Relaxed structures: In0.6875Ga0.3125As/In0.3125Al0.6875As on In0.3125Al0.6875As(001)

Each layer is strained to the substrate's lattice, and an alloy is one quasirandom cell.

Bulk In0.6875Ga0.3125As, strained in its (001) plane (16 As, 5 Ga and 11 In atoms), relaxed in r2SCAN+rVV10:
32
Lattice="8.1982 0 0 0 8.1982 0 0 0 12.225" pbc="T T T"
In 4.116 4.118 0.684
In 8.182 4.121 0.678
Ga 4.119 8.178 0.68
In 8.185 8.175 0.679
As 2.16 0 2.166
As 2.049 4.097 2.242
As 6.042 8.186 2.194
As 6.151 4.105 2.27
In 2.092 2.041 3.821
In 6.109 2.039 3.828
In 2.095 6.156 3.814
In 6.111 6.156 3.821
As 8.194 6.162 5.346
As 0.002 2.037 5.374
As 4.099 2.149 5.498
As 4.113 6.053 5.471
Ga 4.116 4.119 6.971
In 8.177 4.116 6.957
In 4.119 8.185 6.956
In 8.173 8.183 6.955
As 2.15 4.195 8.432
As 6.044 4.098 8.519
As 2.048 8.104 8.495
As 6.144 0.003 8.581
Ga 6.105 2.05 9.94
In 2.081 2.057 9.933
Ga 2.088 6.148 9.926
Ga 6.115 6.149 9.933
As 8.097 2.061 11.344
As 0.005 6.135 11.257
As 4.1 6.236 11.374
As 4.188 1.958 11.46

A superlattice of the two layers (15 Al, 48 As, 6 Ga and 27 In atoms), relaxed in r2SCAN:
96
Lattice="8.1982 0 0 0 8.1982 0 0 0 35.7015" pbc="T T T"
In 0.033 4.119 0.759
In 4.071 4.118 0.766
In 0.028 8.18 0.772
Ga 4.071 8.187 0.773
As 6.041 0.014 2.223
As 6.153 4.083 2.287
As 2.159 8.18 2.295
As 2.05 4.115 2.364
In 6.109 6.154 3.823
In 2.091 2.041 3.9
In 6.108 2.043 3.877
In 2.094 6.156 3.931
As 8.191 2.038 5.426
As 8.161 6.161 5.393
As 4.107 2.152 5.549
As 4.145 6.05 5.519
Ga 4.124 4.119 7.013
In 8.166 4.117 6.994
In 4.125 8.185 6.99
In 8.161 8.182 6.994
As 6.044 4.097 8.55
As 2.147 4.197 8.451
As 2.046 8.103 8.513
As 6.141 0.004 8.612
In 2.076 2.059 9.946
Ga 2.085 6.148 9.938
Ga 6.114 6.149 9.947
Ga 6.104 2.05 9.954
As 8.09 2.063 11.349
As 0.001 6.134 11.26
As 4.1 6.234 11.371
As 4.19 1.96 11.458
In 4.125 4.119 12.898
In 8.166 4.123 12.901
Ga 4.124 8.177 12.883
In 8.171 8.174 12.894
As 2.16 0.008 14.339
As 2.049 4.086 14.425
As 6.034 8.171 14.409
As 6.143 4.117 14.502
In 2.095 2.032 15.993
In 6.101 2.028 16.023
In 2.094 6.162 15.952
In 6.098 6.164 16.065
As 0.011 2.02 17.533
As 0.038 6.177 17.515
As 4.085 2.143 17.675
As 4.049 6.05 17.659
In 0.038 4.109 19.08
Al 4.065 4.107 19.132
In 0.042 8.187 19.132
In 4.061 8.186 19.135
As 6.066 4.192 20.535
As 6.153 8.108 20.647
As 2.135 4.091 20.666
As 2.05 0.005 20.78
Al 6.14 6.124 22.027
Al 2.061 2.07 22.095
In 6.14 2.077 22.065
Al 2.062 6.125 22.077
As 4.125 6.143 23.436
As 8.176 6.131 23.421
As 0.091 2.056 23.548
As 4.01 2.051 23.564
Al 4.109 4.13 24.851
Al 8.192 4.128 24.851
Al 4.108 8.162 24.855
Al 8.192 8.161 24.855
As 6.15 4.098 26.236
As 2.052 4.211 26.164
As 2.06 8.088 26.196
As 6.139 8.197 26.266
In 2.07 2.068 27.643
Al 6.136 2.068 27.646
Al 2.065 6.129 27.641
Al 6.137 6.129 27.637
As 4.092 6.043 29.025
As 0.011 6.13 28.954
As 8.101 2.065 29.074
As 4.205 2.154 29.145
In 0.008 4.139 30.633
Al 4.105 4.138 30.578
In 0.009 8.157 30.57
In 4.101 8.161 30.553
As 2.181 4.106 32.12
As 6.029 4.225 32.076
As 6.149 8.082 32.118
As 2.062 0 32.161
Al 2.091 2.048 33.505
In 6.114 2.055 33.527
Al 2.088 6.156 33.515
Al 6.114 6.154 33.564
As 0.014 6.142 34.834
As 0.114 2.059 34.908
As 3.991 1.957 35.029
As 4.087 6.248 34.959
